Relaxed crystal structures

CaSeO4 (P2/c), relaxed in r2SCAN:
{"group": "P2/c", "cell": {"a": 5.077, "b": 5.716, "c": 4.938, "beta": 93.51}, "sites": [["Ca", "2f", 0.5, 0.6863, 0.25], ["Se", "2e", 0, 0.1568, 0.25], ["O", "4g", 0.1935, 0.9071, 0.4521], ["O", "4g", 0.2301, 0.3484, 0.3691]]}

CaSeO4 (Ima2), relaxed in r2SCAN:
{"group": "Ima2", "cell": {"a": 7.173, "b": 7.068, "c": 7.384}, "sites": [["Ca", "4b", 0.25, 0.1327, 0], ["Se", "4b", 0.25, 0.7044, 0.0744], ["O", "4b", 0.25, 0.0386, 0.4832], ["O", "4b", 0.25, 0.0942, 0.2967], ["O", "8c", 0.0754, 0.6785, 0.4761]]}

CaSeO4 (P1), relaxed in r2SCAN:
{"group": "P1", "cell": {"a": 6.761, "b": 7.097, "c": 6.642, "alpha": 89.87, "beta": 90.54, "gamma": 118.38}, "sites": [["Ca", "1a", 0.5, 0, 0], ["Ca", "1a", 0.109, 0.6759, 0.5952], ["Ca", "1a", 0.5024, 0.5696, 0.316], ["Se", "1a", 0.6221, 0.1294, 0.4743], ["Se", "1a", 0.956, 0.5322, 0.0943], ["Se", "1a", 0.5254, 0.5094, 0.789], ["O", "1a", 0.527, 0.2529, 0.3091], ["O", "1a", 0.8458, 0.306, -0.0422], ["O", "1a", 0.7428, 0.613, 0.6215], ["O", "1a", 0.5667, 0.9143, 0.3279], ["O", "1a", 0.1451, 0.7124, -0.0642], ["O", "1a", 0.3313, 0.5186, 0.6325], ["O", "1a", 0.4179, 1.0194, 0.65], ["O", "1a", 0.115, 0.5053, 0.2799], ["O", "1a", 0.5855, 0.7044, 0.965], ["O", "1a", 0.1975, 0.1232, 0.0539], ["O", "1a", 1.0351, 0.0371, 0.1778], ["O", "1a", 1.0268, 0.8803, 0.2833]]}

CaSeO4 (P1), relaxed in r2SCAN:
{"group": "P1", "cell": {"a": 6.669, "b": 7.087, "c": 6.651, "alpha": 88.03, "beta": 90.23, "gamma": 117.72}, "sites": [["Ca", "1a", 0.5, 0, 0], ["Ca", "1a", 0.1279, 0.701, 0.5734], ["Ca", "1a", 0.5211, 0.5747, 0.3228], ["Se", "1a", 0.6353, 0.1217, 0.4749], ["Se", "1a", 0.9667, 0.5211, 0.0812], ["Se", "1a", 0.5227, 0.508, 0.7973], ["O", "1a", 0.5799, 0.2789, 0.3097], ["O", "1a", 0.8607, 0.2979, 0.9517], ["O", "1a", 0.7486, 0.6131, 0.6338], ["O", "1a", 0.5195, 0.8972, 0.3364], ["O", "1a", 0.148, 0.7126, 0.923], ["O", "1a", 0.3313, 0.5191, 0.6356], ["O", "1a", 0.4295, 0.0429, 0.655], ["O", "1a", 0.1181, 0.4967, 0.2729], ["O", "1a", 0.576, 0.701, 0.9663], ["O", "1a", 0.192, 0.095, 0.0936], ["O", "1a", -0.0106, -0.0123, 0.1638], ["O", "1a", -0.0511, 0.8067, 0.2731]]}

CaSeO4 (Imma), relaxed in r2SCAN:
{"group": "Imma", "cell": {"a": 5.641, "b": 7.787, "c": 7.517}, "sites": [["Ca", "4a", 0, 0, 0], ["Se", "4e", 0, 0.25, 0.421], ["O", "8h", 0, 0.0733, 0.3029], ["O", "8i", 0.2464, 0.25, 0.5403]]}

CaSeO4 (P21/c), relaxed in r2SCAN:
{"group": "P2_1/n", "cell": {"a": 6.838, "b": 7.088, "c": 6.692, "beta": 104.15}, "sites": [["Ca", "4e", 0.2788, 0.1489, 0.0912], ["Se", "4e", 0.305, 0.1621, 0.6157], ["O", "4e", 0.2562, 1.0008, 0.4334], ["O", "4e", 0.393, 0.3453, 0.5127], ["O", "4e", 0.4792, 0.1017, 0.8224], ["O", "4e", 0.1131, 0.2095, 0.7138]]}
